Relaxed surfaces of Sr2NbO4 (Cmce)

Miller indices refer to the conventional cell with roughly a = 5.7 Å, b = 12.6 Å, c = 5.7 Å. A slab's termination, or an adsorbate's site, needn't be the most stable one. Unless it was free, the lattice is the bulk crystal's, which may come from another functional.

A (010) slab (4 Nb, 16 O and 8 Sr atoms), relaxed in RPBE:
28
Lattice="5.7383 0 0 0 5.8073 0 0 0 26.0127" pbc="T T F"
O 0 0.293 7.805
O 2.869 2.611 7.805
Sr 2.869 0.112 7.89
Sr 0 2.792 7.89
O 1.435 4.355 9.627
O 4.304 4.355 9.627
Nb 0 0.002 9.784
Nb 2.869 2.902 9.784
O 1.435 1.452 9.976
O 4.304 1.452 9.976
Sr 0 2.972 11.684
Sr 2.869 5.739 11.684
O 2.869 3.142 11.878
O 0 5.569 11.878
O 2.869 0.239 14.135
O 0 2.665 14.135
Sr 0 0.069 14.328
Sr 2.869 2.835 14.328
O 1.435 4.355 16.036
O 4.304 4.355 16.036
Nb 0 2.906 16.228
Nb 2.869 5.805 16.228
O 1.435 1.452 16.385
O 4.304 1.452 16.385
Sr 2.869 3.015 18.123
Sr 0 5.696 18.123
O 0 3.196 18.207
O 2.869 5.515 18.207

A (010) slab with H added as an adsorbate (1 H, 8 Nb, 32 O and 16 Sr atoms, net moment 0.8 μB), relaxed in RPBE with the first 28 atoms held:
57
Lattice="5.7383 5.8073 0 -5.7383 5.8073 0 0 0 26.0127" pbc="T T F"
O 0 0.293 6.555
Sr 0 2.792 6.64
Sr -2.869 5.919 6.64
Sr 2.869 5.919 6.64
O 0 6.1 6.555
O -2.869 8.418 6.555
O 2.869 8.418 6.555
Sr 0 8.599 6.64
O -4.304 4.355 8.377
O -1.435 4.355 8.377
O 1.435 4.355 8.377
O 4.304 4.355 8.377
Nb 0 0.002 8.534
Nb 0 5.809 8.534
Nb -2.869 8.709 8.534
Nb 2.869 8.709 8.534
O -1.435 1.452 8.726
O 1.435 1.452 8.726
O -1.435 7.259 8.726
O 1.435 7.259 8.726
Sr 0 2.972 10.434
Sr -2.869 5.739 10.434
Sr 2.869 5.739 10.434
Sr 0 8.78 10.434
O -2.869 3.142 10.628
O 2.869 3.142 10.628
O 0 5.569 10.628
O 0 11.376 10.628
O 0.022 2.557 12.881
O 2.951 5.956 12.899
O -2.891 6.154 12.881
O -0.082 8.563 12.899
Sr 5.688 5.807 13.089
Sr 0.039 5.944 13.089
Sr 2.83 8.574 13.089
Sr -2.818 8.711 13.089
O -1.435 4.355 14.51
O 1.435 4.341 14.704
O -4.304 4.37 14.704
Nb -0.028 2.913 14.884
Nb -2.842 5.798 14.884
O 4.304 4.355 15.004
Nb 2.865 5.778 15.039
O 1.435 7.259 14.992
Nb 0.004 8.741 15.039
O 1.435 1.452 15.21
O 4.274 7.248 15.159
O -1.405 7.27 15.159
Sr -2.815 2.888 16.843
O -0.135 3.343 16.803
O -2.734 5.368 16.803
Sr -0.055 5.822 16.843
Sr 2.5 2.991 17.019
O 2.543 5.594 16.99
Sr -5.37 5.72 17.019
O 0.326 8.924 16.99
H 1.435 1.452 18.593

A (010) slab (8 Nb, 32 O and 16 Sr atoms, net moment 0.3 μB), relaxed in RPBE with the first 28 atoms held:
56
Lattice="5.7383 5.8073 0 -5.7383 5.8073 0 0 0 26.0127" pbc="T T F"
O 0 0.293 6.555
Sr 0 2.792 6.64
Sr -2.869 5.919 6.64
Sr 2.869 5.919 6.64
O 0 6.1 6.555
O -2.869 8.418 6.555
O 2.869 8.418 6.555
Sr 0 8.599 6.64
O -4.304 4.355 8.377
O -1.435 4.355 8.377
O 1.435 4.355 8.377
O 4.304 4.355 8.377
Nb 0 0.002 8.534
Nb 0 5.809 8.534
Nb -2.869 8.709 8.534
Nb 2.869 8.709 8.534
O -1.435 1.452 8.726
O 1.435 1.452 8.726
O -1.435 7.259 8.726
O 1.435 7.259 8.726
Sr 0 2.972 10.434
Sr -2.869 5.739 10.434
Sr 2.869 5.739 10.434
Sr 0 8.78 10.434
O -2.869 3.142 10.628
O 2.869 3.142 10.628
O 0 5.569 10.628
O 0 11.376 10.628
O -0.029 2.597 12.899
O 3.049 5.959 12.89
O -2.84 6.114 12.899
O -0.18 8.559 12.89
Sr 5.693 5.833 13.07
Sr -0.037 5.908 13.1
Sr 2.907 8.61 13.1
Sr -2.824 8.686 13.07
O 1.459 4.336 14.664
O -1.435 4.355 14.653
O 1.41 10.183 14.664
Nb -0.008 2.917 14.943
Nb -2.862 5.794 14.943
O 1.435 7.259 14.866
Nb 2.856 5.809 14.985
Nb 0.013 8.709 14.985
O 4.304 4.355 15.079
O 1.435 1.452 15.192
O -1.415 7.248 15.207
O 4.284 7.27 15.207
Sr 2.646 3.119 16.894
O 0.014 3.332 16.87
O -2.883 5.378 16.87
Sr -5.516 5.592 16.894
O 2.51 5.672 16.939
Sr -0.044 5.854 16.949
Sr 2.914 8.664 16.949
O 0.36 8.846 16.939
